Relaxed crystal structures

MgZnSeS (P3m1), relaxed in r2SCANh:
{"group": "P3m1", "cell": {"a": 4.016, "c": 6.52}, "sites": [["Mg", "1a", 0, 0, 0], ["Zn", "1b", "1/3", "2/3", 0.4748], ["Se", "1a", 0, 0, 0.6026], ["S", "1b", "1/3", "2/3", 0.1157]]}

Mg18Zn17SnSe18S18 (P3m1), relaxed in r2SCANh:
{"group": "P3m1", "cell": {"a": 12.08, "c": 13.137}, "sites": [["Mg", "3d", 0.1107, 0.8893, 0.0003], ["Mg", "3d", 0.1115, 0.8885, 0.4971], ["Mg", "3d", 0.4438, 0.5562, 0], ["Mg", "3d", 0.4448, 0.5552, 0.4977], ["Mg", "3d", 0.7801, 0.2199, 0.5095], ["Mg", "3d", 0.7796, 0.2204, 0.9879], ["Zn", "1a", 0, 0, 0.2623], ["Zn", "1a", 0, 0, 0.7609], ["Zn", "1b", "1/3", "2/3", 0.262], ["Zn", "1b", "1/3", "2/3", 0.7607], ["Zn", "1c", "2/3", "1/3", 0.7602], ["Zn", "6e", 0.0021, 0.3327, 0.2613], ["Zn", "6e", 0.0041, 0.335, 0.762], ["Sn", "1c", "2/3", "1/3", 0.2666], ["Se", "3d", 0.1108, 0.8892, 0.1981], ["Se", "3d", 0.1109, 0.8891, 0.6953], ["Se", "3d", 0.4442, 0.5558, 0.6957], ["Se", "3d", 0.4446, 0.5554, 0.1984], ["Se", "3d", 0.7797, 0.2203, 0.7055], ["Se", "3d", 0.7899, 0.2101, 0.1834], ["S", "1a", 0, 0, 0.4406], ["S", "1a", 0, 0, 0.9398], ["S", "1b", "1/3", "2/3", 0.4405], ["S", "1b", "1/3", "2/3", 0.9397], ["S", "1c", "2/3", "1/3", 0.4815], ["S", "1c", "2/3", "1/3", 0.9405], ["S", "6e", 0.0044, 0.3357, 0.9397], ["S", "6e", 0.3344, 0.002, 0.44]]}

PbMg17Zn18Se18S18 (P3m1), relaxed in r2SCANh:
{"group": "P3m1", "cell": {"a": 12.093, "c": 13.094}, "sites": [["Pb", "1a", 0, 0, 0], ["Mg", "1a", 0, 0, 0.4988], ["Mg", "1b", "1/3", "2/3", 0.0011], ["Mg", "1b", "1/3", "2/3", 0.4989], ["Mg", "1c", "2/3", "1/3", 0.0012], ["Mg", "1c", "2/3", "1/3", 0.4996], ["Mg", "6e", 0.0003, 0.338, 0.9988], ["Mg", "6e", 0.001, 0.3358, 0.5002], ["Zn", "3d", 0.2222, 0.7778, 0.2371], ["Zn", "3d", 0.2225, 0.7775, 0.7373], ["Zn", "3d", 0.5555, 0.4445, 0.2375], ["Zn", "3d", 0.5558, 0.4442, 0.738], ["Zn", "3d", 0.8863, 0.1137, 0.2431], ["Zn", "3d", 0.8868, 0.1132, 0.7307], ["Se", "1a", 0, 0, 0.2978], ["Se", "1a", 0, 0, 0.7782], ["Se", "1b", "1/3", "2/3", 0.3002], ["Se", "1b", "1/3", "2/3", 0.8023], ["Se", "1c", "2/3", "1/3", 0.3011], ["Se", "1c", "2/3", "1/3", 0.8023], ["Se", "6e", 0.0018, 0.3363, 0.303], ["Se", "6e", 0.3328, 0.0001, 0.8001], ["S", "3d", 0.222, 0.778, 0.0575], ["S", "3d", 0.2227, 0.7773, 0.5585], ["S", "3d", 0.5558, 0.4442, 0.0587], ["S", "3d", 0.556, 0.444, 0.5591], ["S", "3d", 0.8746, 0.1254, 0.0665], ["S", "3d", 0.8876, 0.1124, 0.5522]]}

Mg18Zn18OSe17S18 (P3m1), relaxed in r2SCANh:
{"group": "P3m1", "cell": {"a": 11.964, "c": 12.958}, "sites": [["Mg", "1a", 0, 0, 0], ["Mg", "1a", 0, 0, 0.4656], ["Mg", "1b", "1/3", "2/3", 0.0073], ["Mg", "1b", "1/3", "2/3", 0.5088], ["Mg", "1c", "2/3", "1/3", 0.0079], ["Mg", "1c", "2/3", "1/3", 0.5089], ["Mg", "6e", 0.0003, 0.3328, 0.5065], ["Mg", "6e", 0.3306, 0.0011, 0.0093], ["Zn", "3d", 0.2221, 0.7779, 0.2456], ["Zn", "3d", 0.2217, 0.7783, 0.7463], ["Zn", "3d", 0.5554, 0.4446, 0.2453], ["Zn", "3d", 0.555, 0.445, 0.7458], ["Zn", "3d", 0.8903, 0.1097, 0.7358], ["Zn", "3d", 0.9052, 0.0948, 0.2535], ["O", "1a", 0, 0, 0.3076], ["Se", "1a", 0, 0, 0.8035], ["Se", "1b", "1/3", "2/3", 0.3095], ["Se", "1b", "1/3", "2/3", 0.8091], ["Se", "1c", "2/3", "1/3", 0.3098], ["Se", "1c", "2/3", "1/3", 0.809], ["Se", "6e", 0.3271, 0.0007, 0.3079], ["Se", "6e", 0.3317, 0.002, 0.8086], ["S", "3d", 0.2221, 0.7779, 0.0653], ["S", "3d", 0.2221, 0.7779, 0.5663], ["S", "3d", 0.5551, 0.4449, 0.0654], ["S", "3d", 0.5551, 0.4449, 0.5654], ["S", "3d", 0.8926, 0.1074, 0.0725], ["S", "3d", 0.8932, 0.1068, 0.555]]}

Mg18Zn17SnSe18S18 (P3m1), relaxed in HSEsol:
{"group": "P3m1", "cell": {"a": 12.026, "c": 13.06}, "sites": [["Mg", "3d", 0.1115, 0.8885, 0], ["Mg", "3d", 0.1107, 0.8893, 0.4964], ["Mg", "3d", 0.4437, 0.5563, 0.4968], ["Mg", "3d", 0.4448, 0.5552, 0.9993], ["Mg", "3d", 0.7797, 0.2203, 0.5095], ["Mg", "3d", 0.7802, 0.2198, 0.9873], ["Zn", "1a", 0, 0, 0.2346], ["Zn", "1a", 0, 0, 0.7362], ["Zn", "1b", "1/3", "2/3", 0.235], ["Zn", "1b", "1/3", "2/3", 0.7363], ["Zn", "1c", "2/3", "1/3", 0.737], ["Zn", "6e", 0.002, 0.3327, 0.2357], ["Zn", "6e", 0.0043, 0.3351, 0.7351], ["Sn", "1c", "2/3", "1/3", 0.2307], ["Se", "3d", 0.1108, 0.8892, 0.2983], ["Se", "3d", 0.1108, 0.8892, 0.8014], ["Se", "3d", 0.4442, 0.5558, 0.801], ["Se", "3d", 0.4445, 0.5555, 0.2981], ["Se", "3d", 0.7796, 0.2204, 0.7911], ["Se", "3d", 0.79, 0.21, 0.3135], ["S", "1a", 0, 0, 0.0562], ["S", "1a", 0, 0, 0.5573], ["S", "1b", "1/3", "2/3", 0.0565], ["S", "1b", "1/3", "2/3", 0.5573], ["S", "1c", "2/3", "1/3", 0.0164], ["S", "1c", "2/3", "1/3", 0.5566], ["S", "6e", 0.0046, 0.3358, 0.5573], ["S", "6e", 0.3345, 0.0021, 0.057]]}

PbMg17Zn18Se18S18 (P3m1), relaxed in HSEsol:
{"group": "P3m1", "cell": {"a": 12.05, "c": 12.989}, "sites": [["Pb", "1a", 0, 0, 0], ["Mg", "1a", 0, 0, 0.4927], ["Mg", "1b", "1/3", "2/3", 0.4939], ["Mg", "1b", "1/3", "2/3", 0.9972], ["Mg", "1c", "2/3", "1/3", 0.4947], ["Mg", "1c", "2/3", "1/3", 0.997], ["Mg", "6e", 0.0009, 0.3355, 0.4962], ["Mg", "6e", 0.0005, 0.3384, 0.9937], ["Zn", "3d", 0.2221, 0.7779, 0.2326], ["Zn", "3d", 0.2227, 0.7773, 0.7327], ["Zn", "3d", 0.5554, 0.4446, 0.2331], ["Zn", "3d", 0.5559, 0.4441, 0.7333], ["Zn", "3d", 0.8859, 0.1141, 0.2381], ["Zn", "3d", 0.8875, 0.1125, 0.7269], ["Se", "1a", 0, 0, 0.2904], ["Se", "1a", 0, 0, 0.7775], ["Se", "1b", "1/3", "2/3", 0.2944], ["Se", "1b", "1/3", "2/3", 0.7975], ["Se", "1c", "2/3", "1/3", 0.2955], ["Se", "1c", "2/3", "1/3", 0.7973], ["Se", "6e", 0.0018, 0.3362, 0.2981], ["Se", "6e", 0.3328, 0.0001, 0.7943], ["S", "3d", 0.2219, 0.7781, 0.0526], ["S", "3d", 0.2228, 0.7772, 0.5535], ["S", "3d", 0.5558, 0.4442, 0.0539], ["S", "3d", 0.556, 0.444, 0.5539], ["S", "3d", 0.8743, 0.1257, 0.0609], ["S", "3d", 0.8881, 0.1119, 0.5478]]}

Mg18Zn18TeSe17S18 (P3m1), relaxed in r2SCANh:
{"group": "P3m1", "cell": {"a": 12.069, "c": 13.068}, "sites": [["Mg", "1a", 0, 0, 0], ["Mg", "1a", 0, 0, 0.4838], ["Mg", "1b", "1/3", "2/3", 0.0021], ["Mg", "1b", "1/3", "2/3", 0.5018], ["Mg", "1c", "2/3", "1/3", 0.0017], ["Mg", "1c", "2/3", "1/3", 0.5019], ["Mg", "6e", 0.0002, 0.3335, 0.5016], ["Mg", "6e", 0.3347, 0.0005, 0.0019], ["Zn", "3d", 0.1121, 0.8879, 0.2609], ["Zn", "3d", 0.1161, 0.8839, 0.7674], ["Zn", "3d", 0.4443, 0.5557, 0.2646], ["Zn", "3d", 0.4443, 0.5557, 0.7644], ["Zn", "3d", 0.7776, 0.2224, 0.2647], ["Zn", "3d", 0.7777, 0.2223, 0.7643], ["Te", "1a", 0, 0, 0.6959], ["Se", "1a", 0, 0, 0.1996], ["Se", "1b", "1/3", "2/3", 0.2007], ["Se", "1b", "1/3", "2/3", 0.7005], ["Se", "1c", "2/3", "1/3", 0.2007], ["Se", "1c", "2/3", "1/3", 0.7004], ["Se", "6e", 0.3354, 0.0001, 0.7004], ["Se", "6e", 0.3348, 0.0008, 0.2], ["S", "3d", 0.1122, 0.8878, 0.9461], ["S", "3d", 0.1128, 0.8872, 0.4398], ["S", "3d", 0.4444, 0.5556, 0.4437], ["S", "3d", 0.4442, 0.5558, 0.9436], ["S", "3d", 0.7778, 0.2222, 0.444], ["S", "3d", 0.7777, 0.2223, 0.9435]]}

Mg17CdZn18Se18S18 (P3m1), relaxed in r2SCANh:
{"group": "P3m1", "cell": {"a": 12.048, "c": 13.063}, "sites": [["Mg", "1a", 0, 0, 0], ["Mg", "1a", 0, 0, 0.4995], ["Mg", "1b", "1/3", "2/3", 0], ["Mg", "1b", "1/3", "2/3", 0.4996], ["Mg", "1c", "2/3", "1/3", 0.4992], ["Mg", "6e", 0.0004, 0.3331, 0.4997], ["Mg", "6e", 0.0007, 0.3331, 0.9995], ["Cd", "1c", "2/3", "1/3", 0.9961], ["Zn", "3d", 0.2222, 0.7778, 0.2372], ["Zn", "3d", 0.2223, 0.7777, 0.7373], ["Zn", "3d", 0.5552, 0.4448, 0.2387], ["Zn", "3d", 0.5547, 0.4453, 0.7354], ["Zn", "3d", 0.8889, 0.1111, 0.2371], ["Zn", "3d", 0.889, 0.111, 0.7371], ["Se", "1a", 0, 0, 0.3009], ["Se", "1a", 0, 0, 0.8014], ["Se", "1b", "1/3", "2/3", 0.3011], ["Se", "1b", "1/3", "2/3", 0.8014], ["Se", "1c", "2/3", "1/3", 0.3007], ["Se", "1c", "2/3", "1/3", 0.7942], ["Se", "6e", 0.0003, 0.333, 0.3015], ["Se", "6e", 0.3334, 0.0001, 0.8009], ["S", "3d", 0.2223, 0.7777, 0.058], ["S", "3d", 0.2223, 0.7777, 0.5582], ["S", "3d", 0.5525, 0.4475, 0.0599], ["S", "3d", 0.5552, 0.4448, 0.5565], ["S", "3d", 0.8889, 0.1111, 0.0578], ["S", "3d", 0.889, 0.111, 0.558]]}

BaMg17Zn18Se18S18 (P3m1), relaxed in r2SCANh:
{"group": "P3m1", "cell": {"a": 12.132, "c": 13.082}, "sites": [["Ba", "1a", 0, 0, 0], ["Mg", "1a", 0, 0, 0.4838], ["Mg", "1b", "1/3", "2/3", 0.4862], ["Mg", "1b", "1/3", "2/3", 0.99], ["Mg", "1c", "2/3", "1/3", 0.4872], ["Mg", "1c", "2/3", "1/3", 0.9904], ["Mg", "6e", 0.0012, 0.3364, 0.4891], ["Mg", "6e", 0.3404, 0.0001, 0.9858], ["Zn", "3d", 0.2221, 0.7779, 0.2249], ["Zn", "3d", 0.2228, 0.7772, 0.7254], ["Zn", "3d", 0.5553, 0.4447, 0.2255], ["Zn", "3d", 0.556, 0.444, 0.7261], ["Zn", "3d", 0.8838, 0.1162, 0.2316], ["Zn", "3d", 0.8876, 0.1124, 0.7167], ["Se", "1a", 0, 0, 0.2793], ["Se", "1a", 0, 0, 0.7641], ["Se", "1b", "1/3", "2/3", 0.2869], ["Se", "1b", "1/3", "2/3", 0.7908], ["Se", "1c", "2/3", "1/3", 0.2885], ["Se", "1c", "2/3", "1/3", 0.7908], ["Se", "6e", 0.0026, 0.3376, 0.292], ["Se", "6e", 0.3324, 0.0002, 0.7869], ["S", "3d", 0.2215, 0.7785, 0.0448], ["S", "3d", 0.223, 0.777, 0.5464], ["S", "3d", 0.5558, 0.4442, 0.0468], ["S", "3d", 0.5562, 0.4438, 0.5471], ["S", "3d", 0.867, 0.133, 0.0567], ["S", "3d", 0.8877, 0.1123, 0.5379]]}

SrMg17Zn18Se18S18 (P3m1), relaxed in r2SCANh:
{"group": "P3m1", "cell": {"a": 12.115, "c": 13.053}, "sites": [["Sr", "1a", 0, 0, 0], ["Mg", "1a", 0, 0, 0.4737], ["Mg", "1b", "1/3", "2/3", 0.4789], ["Mg", "1b", "1/3", "2/3", 0.9822], ["Mg", "1c", "2/3", "1/3", 0.4797], ["Mg", "1c", "2/3", "1/3", 0.9824], ["Mg", "6e", 0.0003, 0.3395, 0.9778], ["Mg", "6e", 0.0007, 0.3349, 0.4822], ["Zn", "3d", 0.2221, 0.7779, 0.2174], ["Zn", "3d", 0.2227, 0.7773, 0.7177], ["Zn", "3d", 0.5553, 0.4447, 0.2182], ["Zn", "3d", 0.556, 0.444, 0.7181], ["Zn", "3d", 0.8838, 0.1162, 0.2218], ["Zn", "3d", 0.8892, 0.1108, 0.7129], ["Se", "1a", 0, 0, 0.2701], ["Se", "1a", 0, 0, 0.7712], ["Se", "1b", "1/3", "2/3", 0.2797], ["Se", "1b", "1/3", "2/3", 0.7829], ["Se", "1c", "2/3", "1/3", 0.2808], ["Se", "1c", "2/3", "1/3", 0.7828], ["Se", "6e", 0.002, 0.3366, 0.2842], ["Se", "6e", 0.3328, 0.0002, 0.7791], ["S", "3d", 0.2217, 0.7783, 0.0374], ["S", "3d", 0.2229, 0.7771, 0.5384], ["S", "3d", 0.5557, 0.4443, 0.0391], ["S", "3d", 0.5561, 0.4439, 0.5388], ["S", "3d", 0.8713, 0.1287, 0.0453], ["S", "3d", 0.889, 0.111, 0.5332]]}

CaMg17Zn18Se18S18 (P3m1), relaxed in r2SCANh:
{"group": "P3m1", "cell": {"a": 12.088, "c": 13.052}, "sites": [["Ca", "1a", 0, 0, 0], ["Mg", "1a", 0, 0, 0.4843], ["Mg", "1b", "1/3", "2/3", 0.4878], ["Mg", "1b", "1/3", "2/3", 0.9898], ["Mg", "1c", "2/3", "1/3", 0.4884], ["Mg", "1c", "2/3", "1/3", 0.9898], ["Mg", "6e", 0.0005, 0.3344, 0.4897], ["Mg", "6e", 0.0001, 0.3375, 0.9872], ["Zn", "3d", 0.2222, 0.7778, 0.2259], ["Zn", "3d", 0.2226, 0.7774, 0.7261], ["Zn", "3d", 0.5554, 0.4446, 0.2266], ["Zn", "3d", 0.5558, 0.4442, 0.7263], ["Zn", "3d", 0.8857, 0.1143, 0.2289], ["Zn", "3d", 0.889, 0.111, 0.7228], ["Se", "1a", 0, 0, 0.2828], ["Se", "1a", 0, 0, 0.7826], ["Se", "1b", "1/3", "2/3", 0.2888], ["Se", "1b", "1/3", "2/3", 0.7907], ["Se", "1c", "2/3", "1/3", 0.2897], ["Se", "1c", "2/3", "1/3", 0.7906], ["Se", "6e", 0.0013, 0.3355, 0.2916], ["Se", "6e", 0.333, 0.0001, 0.7884], ["S", "3d", 0.222, 0.778, 0.0461], ["S", "3d", 0.2226, 0.7774, 0.5468], ["S", "3d", 0.5558, 0.4442, 0.0473], ["S", "3d", 0.5559, 0.4441, 0.547], ["S", "3d", 0.8778, 0.1222, 0.0511], ["S", "3d", 0.8889, 0.1111, 0.5433]]}
